Relaxed point defects in LiCu3P4Y8O8 (P-3m1)

Each is one defect in a periodic cell, named by the atoms that it adds and removes. Nearby atoms may have rearranged, and its site needn't be the most stable one. Unless it was free, the lattice is the bulk crystal's, which may come from another functional.

O in place of one Li atom (Cu18Li5O49P24Y48, charge -1), loosely relaxed in r2SCAN:
144
Lattice="11.6312 6.7153 0 0 13.4305 0 0 0 14.1028" pbc="T T T"
O 0.122 4.545 0.736
O 3.9 4.456 0.831
O 9.703 7.789 0.819
O 1.932 7.861 0.829
O 5.864 7.863 0.848
O 0.014 11.179 0.832
O 7.718 11.225 0.813
O 1.998 14.558 0.814
O 5.812 14.568 0.831
O 9.732 14.598 0.81
O 3.877 11.198 0.984
O 7.762 17.901 0.987
Y 3.887 2.247 1.408
Y 0.023 2.318 1.401
Y 1.93 5.589 1.436
Y 5.802 5.621 1.436
Y 9.73 5.624 1.442
Y 3.891 8.928 1.436
Y 0.017 8.956 1.409
Y 7.871 9.022 1.432
Y 1.923 12.342 1.428
Y 5.859 12.327 1.441
Y 9.773 12.296 1.394
Y 7.775 15.631 1.426
O 9.871 10.185 2.144
Li 3.863 11.195 3.224
Li 7.752 17.89 3.205
P 0.017 0.016 3.5
Cu 1.957 1.153 3.522
P 5.794 3.345 3.545
P 1.855 3.389 3.517
Cu 3.84 4.461 3.528
P 3.882 6.714 3.499
Cu 1.905 7.803 3.53
Cu 5.83 7.842 3.503
P 1.923 10.048 3.546
Cu 0.007 11.206 3.54
P 11.619 13.333 3.512
P 7.783 13.425 3.498
Cu 5.832 14.541 3.542
Cu 9.733 14.545 3.527
P 7.75 6.701 3.556
P 5.809 10.073 3.556
P 3.882 13.444 3.551
P 9.71 16.781 3.554
Cu 9.688 7.797 3.73
Cu 7.729 11.201 3.736
P 9.643 10.03 3.816
Y 3.884 2.243 5.624
Y 0.043 2.285 5.632
Y 1.906 5.575 5.612
Y 5.822 5.575 5.626
Y 0.007 8.952 5.624
Y 3.865 8.965 5.626
Y 1.951 12.317 5.633
Y 9.76 12.317 5.632
Y 7.767 15.678 5.632
Y 7.687 8.914 5.667
Y 5.784 12.312 5.655
Y 9.682 18.994 5.654
O 3.874 4.472 6.203
O 1.934 7.832 6.202
O 5.788 7.815 6.229
O 9.678 7.83 6.213
O 0.006 11.192 6.215
O 3.869 11.197 6.2
O 7.742 11.183 6.214
O 5.821 14.55 6.214
O 1.968 14.553 6.221
O 9.71 14.568 6.217
O 7.757 17.896 6.202
O 0.033 4.492 6.259
O 0.01 2.233 7.91
O 3.888 2.246 7.917
O 1.964 5.608 7.906
O 5.825 5.591 7.899
O 7.74 8.943 7.936
O 0.013 8.961 7.917
O 3.874 8.963 7.898
O 1.941 12.315 7.903
O 5.812 12.317 7.913
O 9.691 12.321 7.907
O 7.761 15.664 7.903
O 9.694 19.022 7.912
Y 0.012 4.486 8.494
Y 3.886 4.468 8.469
Y 1.932 7.841 8.469
Y 5.814 7.836 8.493
Y 9.689 7.849 8.472
Y 0.009 11.177 8.479
Y 3.875 11.194 8.478
Y 7.763 11.178 8.472
Y 1.963 14.561 8.478
Y 5.805 14.568 8.478
Y 9.719 14.563 8.476
Y 7.754 17.902 8.479
Cu 0.012 2.24 10.561
P 1.945 3.371 10.56
P 5.836 3.374 10.57
Cu 1.966 5.612 10.555
Cu 5.837 5.603 10.579
P 0.013 6.716 10.559
P 3.902 6.732 10.597
P 7.767 6.712 10.586
Cu 3.892 8.967 10.58
P 1.96 10.086 10.569
P 5.819 10.088 10.587
P 9.711 10.086 10.551
Cu 1.95 12.315 10.574
Cu 5.819 12.321 10.564
Cu 9.702 12.321 10.567
P 0.008 13.431 10.614
P 3.88 13.431 10.568
P 7.758 13.439 10.61
Cu 7.762 15.676 10.572
P 9.694 16.794 10.568
Cu 9.701 19.028 10.566
Li 3.89 2.25 10.895
Li 0.017 8.96 10.893
Li 7.772 8.964 10.873
Y 0.046 4.503 12.638
Y 3.903 4.523 12.687
Y 1.99 7.833 12.686
Y 5.829 7.844 12.715
Y 9.735 7.815 12.69
Y 0.008 11.221 12.687
Y 3.888 11.203 12.715
Y 7.756 11.239 12.689
Y 1.929 14.541 12.682
Y 5.842 14.545 12.687
Y 9.682 14.549 12.68
Y 7.768 17.91 12.715
O 3.893 2.251 13.123
O 0.02 8.964 13.122
O 2.015 5.639 13.234
O 7.798 8.978 13.155
O 0.017 2.247 13.258
O 5.855 5.607 13.292
O 3.904 8.981 13.291
O 1.96 12.304 13.282
O 5.784 12.324 13.283
O 9.71 12.322 13.25
O 7.759 15.691 13.281
O 9.686 18.996 13.285

O in place of one Li atom (Cu18Li5O49P24Y48, charge -2, atomic moments summing to 0.6 μB), loosely relaxed in r2SCAN:
144
Lattice="11.6312 6.7153 0 0 13.4305 0 0 0 14.1028" pbc="T T T"
O 0.124 4.547 0.761
O 3.903 4.461 0.832
O 9.693 7.747 0.793
O 5.84 7.848 0.831
O 1.939 7.862 0.832
O 0.018 11.166 0.83
O 7.677 11.233 0.793
O 1.995 14.558 0.816
O 5.803 14.577 0.83
O 9.73 14.593 0.816
O 3.872 11.201 0.977
O 7.762 17.896 0.979
Y 3.876 2.252 1.418
Y 5.808 5.624 1.436
Y 0.014 8.943 1.418
Y 3.898 8.931 1.436
Y 7.863 9.014 1.413
Y 11.615 9.042 1.429
Y 1.918 12.348 1.432
Y 5.849 12.335 1.438
Y 9.765 12.252 1.428
Y 7.777 15.627 1.432
Y 9.733 19.044 1.437
Y 1.931 5.588 1.453
O 9.77 10.118 2.051
Li 3.875 11.202 3.23
Li 7.763 17.899 3.216
Cu 1.941 1.159 3.539
P 1.879 3.398 3.513
P 5.808 3.358 3.546
Cu 3.859 4.47 3.529
P 0.008 6.637 3.512
P 3.896 6.723 3.505
P 7.767 6.719 3.533
Cu 1.922 7.817 3.53
Cu 5.841 7.848 3.536
P 1.938 10.057 3.545
P 5.828 10.08 3.536
Cu 0.011 11.195 3.536
P 0.016 13.437 3.493
P 7.771 13.437 3.493
P 3.876 13.453 3.549
Cu 9.731 14.529 3.541
Cu 5.823 14.555 3.538
P 9.714 16.771 3.552
Cu 9.704 7.812 3.705
Cu 7.745 11.213 3.697
P 9.689 10.064 3.872
Y 3.87 2.25 5.621
Y 1.936 5.592 5.611
Y 5.835 5.593 5.626
Y 0.009 8.94 5.621
Y 3.885 8.968 5.627
Y 7.788 8.972 5.649
Y 11.606 9.049 5.614
Y 9.764 12.236 5.612
Y 1.946 12.325 5.631
Y 7.771 15.668 5.628
Y 5.771 12.331 5.654
Y 9.689 18.972 5.655
O 3.894 4.479 6.209
O 9.69 7.724 6.233
O 1.95 7.844 6.208
O 5.804 7.826 6.225
O 0.016 11.178 6.219
O 3.864 11.198 6.201
O 7.66 11.242 6.235
O 1.964 14.554 6.218
O 5.812 14.568 6.217
O 9.711 14.569 6.216
O 7.754 17.891 6.203
O 0.096 4.529 6.265
O 3.882 2.254 7.92
O 1.99 5.627 7.919
O 5.832 5.595 7.903
O 0.015 8.946 7.919
O 3.888 8.968 7.902
O 7.763 8.959 7.934
O 11.63 8.955 7.908
O 1.934 12.32 7.906
O 5.777 12.34 7.929
O 9.699 12.308 7.908
O 7.757 15.661 7.904
O 9.703 18.976 7.929
Y 1.953 1.14 8.464
Y 0.022 4.487 8.487
Y 3.889 4.473 8.472
Y 1.943 7.849 8.472
Y 5.834 7.843 8.472
Y 9.691 7.833 8.463
Y 0.014 11.162 8.482
Y 3.867 11.2 8.479
Y 7.755 11.193 8.465
Y 5.798 14.573 8.479
Y 9.715 14.551 8.461
Y 7.758 17.896 8.48
Cu 0.01 2.24 10.562
P 1.942 3.372 10.563
P 5.834 3.371 10.57
Cu 1.965 5.612 10.558
Cu 5.837 5.602 10.576
P 0.013 6.712 10.564
P 3.904 6.732 10.605
P 7.768 6.709 10.582
Cu 3.893 8.968 10.577
P 1.957 10.085 10.571
P 5.818 10.091 10.581
P 9.712 10.086 10.561
Cu 1.946 12.316 10.574
Cu 5.814 12.324 10.561
Cu 9.702 12.319 10.559
P 0.005 13.431 10.613
P 3.873 13.435 10.573
P 7.757 13.436 10.612
Cu 7.761 15.671 10.574
P 9.694 16.784 10.572
Cu 9.702 19.02 10.562
Li 7.771 8.963 10.848
Li 3.884 2.252 10.895
Li 0.015 8.952 10.893
Y 1.92 1.117 12.696
Y 0.039 4.498 12.657
Y 3.897 4.525 12.693
Y 1.99 7.83 12.693
Y 5.824 7.839 12.708
Y 9.732 7.807 12.688
Y 0.008 11.21 12.691
Y 3.879 11.207 12.716
Y 7.751 11.242 12.689
Y 5.835 14.546 12.69
Y 9.68 14.535 12.695
Y 7.769 17.903 12.716
O 3.886 2.258 13.125
O 0.02 8.951 13.125
O 2.007 5.636 13.244
O 7.789 8.974 13.153
O 0.007 2.251 13.27
O 5.856 5.598 13.286
O 3.901 8.987 13.285
O 1.953 12.306 13.281
O 5.767 12.334 13.272
O 9.709 12.31 13.269
O 7.756 15.684 13.281
O 9.689 18.973 13.272

O in place of one Y atom (Cu18Li6O49P24Y47, charge -3), loosely relaxed in r2SCAN:
144
Lattice="11.6312 6.7153 0 0 13.4305 0 0 0 14.1028" pbc="T T T"
O 0.225 4.222 0.722
O 3.904 4.427 0.834
O 5.833 7.818 0.838
O 9.673 7.782 0.84
O 2.016 7.855 0.841
O 7.524 11.008 0.831
O 1.963 14.517 0.841
O 9.666 14.997 0.774
O 0.023 11.157 0.856
O 5.762 14.55 0.851
O 7.732 4.48 0.979
O 3.885 11.183 0.959
Li 10.177 12.005 1.247
Y 3.854 2.229 1.428
Y 1.84 5.55 1.433
Y 5.776 5.597 1.442
Y 7.769 8.922 1.424
Y 1.937 12.295 1.45
Y 5.847 12.305 1.441
Y 7.736 15.648 1.444
Y 0.004 2.226 1.452
Y 0.009 8.82 1.461
Y 3.886 8.927 1.458
Y 9.72 18.995 1.451
O 11.483 13.191 2.015
Li 7.74 4.48 3.303
Li 3.901 11.195 3.399
Cu 7.841 11.192 3.379
Cu 3.86 4.454 3.53
P 3.88 6.703 3.529
Cu 9.695 7.844 3.55
P 9.777 10.092 3.538
Cu 0.022 11.168 3.517
P 0.006 13.411 3.524
Cu 1.923 1.152 3.555
P 1.885 3.403 3.563
P 7.755 6.723 3.565
Cu 5.813 7.834 3.56
P 1.96 10.063 3.575
P 5.862 10.074 3.576
P 7.757 13.427 3.563
P 3.862 13.452 3.558
Cu 5.81 14.537 3.561
P 5.801 16.775 3.566
P 9.694 16.822 3.618
Cu 1.93 7.818 3.69
P 11.599 13.46 3.675
Cu 9.655 14.588 3.65
Y 3.867 2.233 5.643
Y 1.902 5.528 5.61
Y 5.82 5.586 5.641
Y 3.894 8.957 5.648
Y 7.78 8.969 5.612
Y 11.613 9.008 5.603
Y 1.957 12.313 5.639
Y 5.857 12.297 5.631
Y 9.701 12.253 5.585
Y 9.679 19.014 5.644
Y 7.749 15.665 5.653
Y 11.611 15.724 5.651
O 3.887 4.453 6.234
O 7.736 4.472 6.216
O 1.909 7.823 6.196
O 5.823 7.828 6.225
O 9.694 7.816 6.228
O 0.012 11.212 6.246
O 3.893 11.187 6.19
O 7.749 11.164 6.246
O 1.94 14.546 6.221
O 5.798 14.556 6.245
O 9.711 14.554 6.234
O 0 4.46 6.253
O 1.95 5.584 7.899
O 5.815 5.594 7.912
O 3.872 8.942 7.902
O 7.762 8.934 7.917
O 11.629 8.938 7.903
O 0.003 8.964 7.927
O 1.957 12.301 7.907
O 5.823 12.305 7.905
O 9.681 12.301 7.89
O 7.753 15.655 7.916
O 9.684 19.002 7.916
O 3.862 2.229 7.955
Y 1.929 1.114 8.473
Y 3.875 4.464 8.481
Y 1.909 7.821 8.47
Y 5.845 7.84 8.482
Y 9.681 7.834 8.48
Y 0.005 11.169 8.504
Y 3.891 11.184 8.471
Y 7.77 11.161 8.496
Y 11.614 11.189 8.493
Y 5.808 14.54 8.49
Y 9.714 14.526 8.488
Y 7.75 17.889 8.486
P 0.002 6.69 10.526
P 1.92 3.348 10.58
Cu 1.944 5.586 10.582
Cu 5.823 5.585 10.578
P 3.885 6.706 10.604
P 7.759 6.689 10.568
Cu 3.884 8.944 10.562
Cu 11.625 8.921 10.582
P 1.95 10.058 10.564
P 5.818 10.057 10.568
P 9.7 10.062 10.557
Cu 1.947 12.285 10.579
Cu 5.825 12.288 10.601
Cu 9.698 12.297 10.642
P 0.001 13.394 10.589
P 3.878 13.396 10.578
P 7.755 13.414 10.615
Cu 7.752 15.651 10.604
P 5.821 16.787 10.567
P 9.688 16.761 10.6
Cu 9.692 18.992 10.578
Li 3.87 15.654 10.738
Li 0.008 8.915 10.961
Li 7.767 8.945 10.97
Y 0.004 4.429 12.687
Y 3.87 4.48 12.7
Y 2.009 7.81 12.708
Y 5.803 7.808 12.695
Y 9.72 7.76 12.697
Y 0.009 11.163 12.728
Y 3.892 11.181 12.716
Y 1.919 14.507 12.691
Y 5.794 14.533 12.696
Y 7.745 17.88 12.721
Y 7.793 11.226 12.788
Y 9.655 14.515 12.781
O 0.068 8.896 13.105
O 7.779 8.903 13.104
O 3.854 2.228 13.162
O 11.614 8.814 13.224
O 1.964 5.616 13.252
O 5.827 5.576 13.283
O 3.925 8.975 13.286
O 1.956 12.271 13.287
O 5.787 12.325 13.271
O 9.732 12.296 13.287
O 7.641 15.689 13.258
O 9.687 18.961 13.298

O in place of one Y atom (Cu18Li6O49P24Y47, charge -5), loosely relaxed in r2SCAN:
144
Lattice="11.6312 6.7153 0 0 13.4305 0 0 0 14.1028" pbc="T T T"
O 7.345 10.928 0.835
O 0.162 4.273 0.898
O 3.952 4.409 0.89
O 7.745 4.488 0.919
O 5.837 7.799 0.861
O 9.673 7.788 0.872
O 2.151 7.898 0.936
O 0.012 11.202 0.884
O 3.854 11.198 0.877
O 1.949 14.533 0.877
O 5.752 14.548 0.872
O 9.624 14.967 0.907
Li 10.33 12.318 1.206
Y 0.05 8.816 1.34
Y 1.791 5.614 1.425
Y 7.756 8.902 1.448
Y 3.848 2.228 1.455
Y 5.817 5.574 1.477
Y 3.955 9.005 1.467
Y 11.617 8.957 1.506
Y 1.955 12.283 1.481
Y 5.762 12.29 1.467
Y 7.69 15.706 1.456
Y 9.684 18.98 1.481
Cu 9.712 14.477 3.35
Cu 7.824 11.187 3.377
Cu 3.845 4.459 3.517
Cu 1.943 7.828 3.52
P 1.955 10.064 3.546
Cu 0.002 11.145 3.498
P 3.867 13.42 3.54
Cu 1.931 1.117 3.568
P 1.901 3.362 3.592
P 0.026 6.66 3.569
P 3.889 6.698 3.596
P 7.753 6.695 3.55
Cu 5.824 7.825 3.576
Cu 9.685 7.814 3.576
P 5.845 10.065 3.597
P 9.739 10.052 3.585
P -0.001 13.394 3.577
P 7.75 13.416 3.588
Cu 5.803 14.534 3.564
P 9.703 16.749 3.614
P 5.791 16.771 3.562
Li 7.751 17.88 3.766
Li 3.889 11.182 3.979
Y 3.862 2.237 5.648
Y 1.881 5.565 5.603
Y 7.785 8.972 5.624
Y 11.614 9.012 5.601
Y 5.908 12.31 5.647
Y 9.741 12.275 5.556
Y 7.796 15.592 5.63
Y 11.618 15.613 5.603
Y 5.78 5.582 5.668
Y 3.878 8.882 5.66
Y 1.89 12.317 5.662
Y 9.721 19.004 5.665
O 3.875 11.185 6.101
O 7.744 17.892 6.144
O 0.002 4.466 6.247
O 5.83 7.804 6.248
O 9.685 7.804 6.245
O 1.943 14.544 6.236
O 5.801 14.54 6.246
O 9.707 14.523 6.249
O 3.871 4.451 6.253
O 1.945 7.823 6.253
O 0.008 11.169 6.255
O 7.776 11.173 6.254
O 1.931 5.587 7.907
O 5.819 5.568 7.92
O 7.755 8.942 7.92
O 11.626 8.943 7.894
O 3.897 8.954 7.896
O 1.948 12.303 7.902
O 5.814 12.288 7.896
O 9.701 12.297 7.896
O 11.63 15.636 7.909
O 3.873 15.658 7.945
O 7.754 15.652 7.887
O 9.685 18.995 7.912
Y 3.878 11.175 8.448
Y 1.934 1.134 8.488
Y 3.85 4.457 8.5
Y 1.913 7.827 8.503
Y 5.843 7.838 8.503
Y 9.68 7.848 8.492
Y 0 11.12 8.506
Y 7.787 11.164 8.505
Y 11.617 11.184 8.502
Y 5.812 14.542 8.497
Y 9.713 14.526 8.504
Y 7.761 17.869 8.466
P 7.75 6.689 10.545
P 1.947 10.077 10.499
P 9.687 10.06 10.544
P 9.691 16.783 10.54
P 1.926 3.349 10.559
Cu 1.933 5.581 10.629
Cu 5.822 5.569 10.562
P 3.877 6.696 10.595
P 11.626 6.717 10.603
Cu 3.856 8.932 10.631
P 5.8 10.052 10.571
Cu 1.936 12.307 10.561
Cu 5.813 12.288 10.578
P 3.873 13.406 10.552
P 7.753 13.408 10.592
P 11.625 13.423 10.573
P 5.838 16.766 10.568
Cu 9.692 19.017 10.561
Cu 11.623 8.965 10.651
Cu 9.692 12.29 10.652
Cu 7.786 15.637 10.67
Li 3.873 15.652 10.821
Li 7.756 8.932 10.976
Li 0.006 8.974 11.044
Y 1.896 1.118 12.728
Y 3.95 4.447 12.728
Y 5.771 7.791 12.712
Y 9.73 7.8 12.728
Y 3.857 11.178 12.695
Y 0.003 11.287 12.729
Y 5.828 14.525 12.715
Y 7.768 17.87 12.712
Y 1.852 7.696 12.837
Y 7.672 11.174 12.791
Y 11.612 11.345 12.861
Y 9.851 14.348 12.946
O 7.765 8.863 13.106
O 0.084 9.144 13.059
O 3.862 15.636 13.164
O 2.135 5.48 13.263
O 5.856 5.575 13.295
O 11.612 8.885 13.283
O 3.927 8.977 13.269
O 9.515 12.153 13.326
O 1.949 12.325 13.294
O 5.735 12.346 13.265
O 7.649 15.694 13.274
O 9.672 19.007 13.307
O 0.043 6.767 14.025

O in place of one Cu atom (Cu17Li6O49P24Y48, charge +1), loosely relaxed in r2SCAN:
144
Lattice="11.6312 6.7153 0 0 13.4305 0 0 0 14.1028" pbc="T T T"
O 1.918 1.152 0.78
O 3.877 4.503 0.802
O 5.835 7.838 0.823
O 9.679 7.827 0.819
O 1.954 7.874 0.825
O 0 11.189 0.815
O 7.786 11.176 0.826
O 5.796 14.555 0.826
O 9.724 14.563 0.828
O 0.019 4.485 0.981
O 3.884 11.286 1.026
O 7.736 17.882 0.95
Y 3.886 2.271 1.307
Y 1.977 5.645 1.392
Y 5.81 5.599 1.404
Y 11.615 8.936 1.375
Y 0.011 8.964 1.38
Y 3.912 8.983 1.43
Y 7.758 8.954 1.383
Y 9.684 12.339 1.418
Y 1.894 12.35 1.383
Y 7.724 15.611 1.448
Y 9.681 19.008 1.404
Y 5.909 12.354 1.454
Li 0.032 4.477 3.179
Li 3.943 11.259 3.336
Li 7.737 17.836 3.381
P 1.974 3.343 3.541
Cu 3.924 4.465 3.526
P 0.089 6.741 3.537
P 3.903 6.708 3.505
P 7.789 6.672 3.529
Cu 5.878 7.772 3.53
Cu 9.705 7.831 3.532
Cu 2.009 7.88 3.535
P 5.882 9.968 3.523
P 9.704 10.043 3.54
P 1.948 10.115 3.532
Cu 0.006 11.18 3.53
Cu 7.794 11.186 3.533
O 4.971 12.712 3.534
P 7.834 13.442 3.506
P 3.869 13.935 3.499
Cu 9.778 14.527 3.527
P 5.751 16.665 3.523
P 9.728 16.76 3.524
P 11.597 20.107 3.505
Cu 1.824 1.138 3.561
Y 0.013 8.961 5.649
Y 3.906 9.003 5.631
Y 7.763 8.95 5.65
Y 5.893 12.335 5.608
Y 9.725 12.316 5.633
Y 7.724 15.622 5.604
Y 3.885 2.274 5.703
Y 1.939 5.614 5.66
Y 5.822 5.594 5.655
Y 11.616 8.991 5.683
Y 1.908 12.335 5.684
Y 9.667 19.003 5.657
O 3.884 11.28 6.112
O 1.908 1.144 6.247
O 0.018 4.49 6.197
O 3.878 4.509 6.228
O 5.822 7.836 6.21
O 9.696 7.825 6.215
O 1.964 7.861 6.206
O 7.788 11.184 6.206
O 5.797 14.544 6.203
O 9.711 14.553 6.2
O 7.735 17.88 6.152
O 11.628 17.918 6.22
O 1.942 5.624 7.911
O 5.827 5.604 7.908
O 9.673 5.585 7.901
O 0.01 8.961 7.917
O 3.895 9.012 7.877
O 7.755 8.957 7.922
O 11.61 8.976 7.925
O 1.934 12.317 7.913
O 5.841 12.314 7.898
O 9.699 12.327 7.899
O 7.749 15.651 7.878
O 3.877 2.258 7.956
Y 3.897 11.231 8.449
Y 1.942 1.145 8.503
Y 3.88 4.488 8.5
Y 9.67 7.842 8.486
Y 1.939 7.87 8.474
Y 5.831 7.858 8.476
Y 7.766 11.186 8.479
Y 11.628 11.218 8.486
Y 5.804 14.555 8.478
Y 9.708 14.566 8.468
Y 7.746 17.889 8.459
Y 11.622 17.892 8.492
P 1.923 3.383 10.572
P 5.832 3.379 10.565
Cu 1.942 5.622 10.569
Cu 5.821 5.613 10.565
Cu 9.686 5.598 10.564
P 0 6.72 10.566
P 3.882 6.743 10.604
P 7.755 6.713 10.568
P 11.624 6.725 10.604
Cu 3.881 8.982 10.564
Cu 11.62 8.97 10.567
P 1.951 10.093 10.566
P 5.809 10.094 10.566
P 9.696 10.097 10.571
Cu 1.94 12.32 10.564
Cu 5.82 12.324 10.566
Cu 9.698 12.327 10.568
P 3.877 13.425 10.566
P 7.758 13.44 10.604
Cu 7.754 15.676 10.565
P 9.682 16.796 10.564
Li 7.752 8.965 10.827
Li 3.882 2.251 10.851
Li 0.003 8.964 10.861
Y 1.905 1.124 12.646
Y -0.001 4.501 12.687
Y 3.882 4.53 12.65
Y 5.799 7.842 12.677
Y 9.699 7.821 12.665
Y 1.975 7.859 12.676
Y 3.898 11.232 12.71
Y 7.763 11.22 12.673
Y 5.846 14.533 12.675
Y 9.674 14.546 12.682
Y 7.746 17.892 12.693
Y 11.626 17.941 12.665
O 3.881 2.258 13.099
O 0.009 8.967 13.135
O 7.755 8.958 13.143
O 1.922 5.621 13.265
O 5.838 5.601 13.261
O 9.663 5.579 13.27
O 3.897 9.028 13.297
O 11.605 8.995 13.255
O 1.951 12.311 13.262
O 5.826 12.306 13.276
O 9.716 12.315 13.276
O 7.755 15.668 13.287

O in place of one Cu atom (Cu17Li6O49P24Y48, charge -1), loosely relaxed in r2SCAN:
144
Lattice="11.6312 6.7153 0 0 13.4305 0 0 0 14.1028" pbc="T T T"
O 3.88 4.46 0.846
O 5.844 7.841 0.818
O 1.93 7.85 0.813
O 9.692 7.852 0.808
O 0 11.164 0.805
O 7.767 11.174 0.823
O 1.954 14.546 0.832
O 9.703 14.553 0.838
O 5.799 14.53 0.85
O 0.018 4.479 0.97
O 3.898 11.172 0.961
O 7.787 17.918 0.971
Y 0.024 2.21 1.422
Y 1.976 5.613 1.421
Y 9.73 5.62 1.407
Y 3.898 8.911 1.401
Y 7.765 8.951 1.401
Y 1.911 12.318 1.409
Y 5.877 12.337 1.445
Y 9.681 12.321 1.443
Y 11.622 15.664 1.396
Y 5.814 5.592 1.461
Y 7.707 15.628 1.5
Y 3.95 15.66 1.562
Li 3.942 11.151 3.141
Li 7.841 4.548 3.224
Li 0.051 4.475 3.26
P 1.976 3.277 3.536
P 5.892 3.566 3.54
P 0.047 6.739 3.531
P 11.557 6.679 3.488
P 3.862 6.75 3.49
P 7.783 6.772 3.537
Cu 5.819 7.828 3.537
Cu 1.949 7.905 3.534
Cu 9.692 7.878 3.533
P 1.952 10.137 3.546
P 5.857 10.053 3.537
P 9.72 10.091 3.537
Cu 7.783 11.185 3.536
P 7.718 13.431 3.5
Cu 9.702 14.502 3.537
O 4.696 14.727 3.497
P 9.713 16.744 3.536
Cu 11.613 17.88 3.535
Cu 3.856 4.521 3.555
P 3.768 13.331 3.567
Cu 1.837 14.446 3.572
Y 3.958 15.651 5.487
Y 0.01 2.252 5.646
Y 1.941 5.599 5.636
Y 5.858 5.583 5.597
Y 9.685 5.591 5.639
Y 3.895 8.977 5.643
Y 7.763 8.952 5.634
Y 5.823 12.305 5.606
Y 9.706 12.305 5.62
Y 7.709 15.664 5.554
Y 11.625 15.665 5.639
Y 1.947 12.292 5.673
O 1.911 1.105 6.207
O 0.013 4.484 6.185
O 3.881 4.487 6.176
O 1.946 7.845 6.211
O 5.825 7.843 6.209
O 9.703 7.837 6.22
O 3.888 11.178 6.214
O 7.766 11.186 6.208
O 5.818 14.516 6.174
O 9.694 14.543 6.194
O 7.779 17.908 6.185
O 11.624 17.897 6.227
O 0.002 2.252 7.908
O 1.951 5.596 7.894
O 5.826 5.586 7.891
O 3.884 8.94 7.909
O 7.763 8.952 7.924
O 1.948 12.302 7.924
O 5.828 12.306 7.889
O 9.696 12.308 7.896
O 3.897 15.662 7.877
O 7.748 15.663 7.86
O 11.627 15.661 7.923
O 9.7 19.029 7.907
Y 3.892 4.44 8.436
Y 5.802 14.558 8.436
Y 1.974 1.139 8.452
Y 0.009 4.482 8.471
Y 1.93 7.838 8.475
Y 5.836 7.829 8.47
Y 9.688 7.84 8.48
Y 0 11.175 8.485
Y 3.894 11.185 8.481
Y 7.758 11.178 8.47
Y 9.692 14.554 8.454
Y 7.756 17.896 8.455
Cu 0.014 2.239 10.565
P 1.944 3.357 10.558
Cu 1.953 5.587 10.565
Cu 5.825 5.584 10.562
P 0.009 6.696 10.568
P 3.887 6.707 10.609
P 7.756 6.7 10.572
Cu 3.885 8.948 10.571
P 1.95 10.073 10.576
P 5.811 10.08 10.569
P 9.711 10.08 10.573
Cu 1.951 12.309 10.565
Cu 5.825 12.316 10.57
Cu 9.702 12.312 10.568
P 0.008 13.43 10.611
P 3.885 13.418 10.563
P 7.76 13.431 10.612
Cu 7.754 15.664 10.568
P 5.832 16.789 10.559
P 9.68 16.789 10.569
Cu 9.696 19.024 10.571
Li 7.76 8.953 10.843
Li 11.627 15.659 10.847
Li 3.891 15.665 10.859
Y 0.009 4.48 12.703
Y 3.892 4.48 12.705
Y 1.96 7.816 12.668
Y 5.809 7.804 12.675
Y 9.726 7.829 12.667
Y 0.009 11.214 12.665
Y 3.894 11.184 12.703
Y 7.763 11.215 12.677
Y 1.944 14.545 12.698
Y 5.833 14.542 12.707
Y 9.658 14.537 12.697
Y 7.759 17.899 12.721
O 7.763 8.953 13.134
O 3.895 15.665 13.129
O 11.623 15.661 13.136
O 0.017 2.266 13.277
O 1.934 5.584 13.281
O 5.842 5.571 13.288
O 3.887 8.956 13.266
O 1.972 12.293 13.27
O 5.813 12.297 13.291
O 9.717 12.3 13.286
O 7.744 15.685 13.317
O 9.691 19.024 13.267
